Crystal record: SrScF5 (P-1)

This crystal was derived from CaAuF5 (P-1; itself a constructed crystal) by replacing Ca by Sr, then replacing Au by Sc.

Method
We optimised the atoms and lattice with plane-wave PBEsol in our DFT code, keeping the symmetry. We then ran G0W0@HSE06 (VASP) on the result.

Computing times, on virtual CPUs of a shared AMD EPYC server
Method | k-points | One run
PBEsol (our DFT code) | 6×6×4 | 33 s on 1 CPU
HLE17 (VASP) | 6×6×4 | not given
HISS (our DFT code) | 3×3×3 | 41 s on 1 CPU
HSE06 (our DFT code) | 3×3×3 | 39 s on 1 CPU
G0W0@HSE06 (VASP) | 3×4×2 | not given
evGW0@PBEsol (VASP) | 3×4×2 | not given
G0W0+BSE (VASP) | 5×5×4 | not given
One run is the wall time to compute the 7-atom cell from scratch, at fixed geometry with those k-points, plus any analysis of its bands, orbitals and charges, which differs between methods. The time of a method with +BSE in its name includes its semilocal bands and screening, but not the run whose gap it borrows.

The cell's proportions changed by 144% as it relaxed. A machine-learned potential finds that this structure, once disturbed, distorts and gains at least 45 meV per atom. The G0W0@HSE06 gap is rough, as its basis and k-mesh aren't fully converged.

Structure
The crystal is triclinic (P-1). Its primitive cell in extended XYZ format, in Å:
7
Lattice="-4.6041 -0.0526 0.7563 1.4291 -3.0131 -0.0212 0.2659 -0.0021 7.5429" pbc="T T T"
F -2.302 -0.026 0.378
F 0.694 -1.627 5.746
F -3.603 -1.441 2.532
F -0.956 -0.493 3.539
F -1.953 -2.575 4.739
Sr 0 0 0
Sc 0.847 -1.508 3.761

Stability
At 0 K, PBEsol finds it unstable, with imaginary vibration at the zone centre (down to 138i cm⁻¹).

Properties
Property | Method and value
Band gap (eV) | PBEsol gives 5.39, G0W0@HSE06 gives 10.91
Formation energy (eV/atom) | PBEsol gives −3.813
Volume per atom (Å³) | PBEsol gives 15.12
Bulk modulus (GPa) | PBEsol gives 49

In PBEsol the gap is indirect; the valence edge is mainly F p; the conduction edge is mainly Sc d. The self-consistent evGW0@PBEsol in the program VASP gives a band gap of 11.12 eV. r2SCAN in our DFT code has no result, as its relaxation didn't settle in 14 steps. r2SCAN in the program VASP has no result, as its relaxation didn't settle in 14 steps. Excitons were added by the Bethe-Salpeter equation (G0W0+BSE, in VASP), on r2SCAN bands moved rigidly to the gap of G0W0@HSE06. In tests, such excitons' binding energies lay 10 to 90% above those of published calculations. The ions are held still. In a polar crystal their screening weakens the real binding, at times severalfold if it is well under 1 eV. The equation's k-mesh and limited bands can put its refractive index 5% off, or 10% near the absorption edge. Too narrow a borrowed gap puts the excitons too low by as much, and an index too high. In G0W0+BSE, the lowest direct exciton's binding energy is 2.13 eV, the lowest bright exciton's energy is 9.27 eV and the mean refractive index at 589 nm is 1.44. The binding energy counts from the smallest direct gap, and that exciton is dark or weak.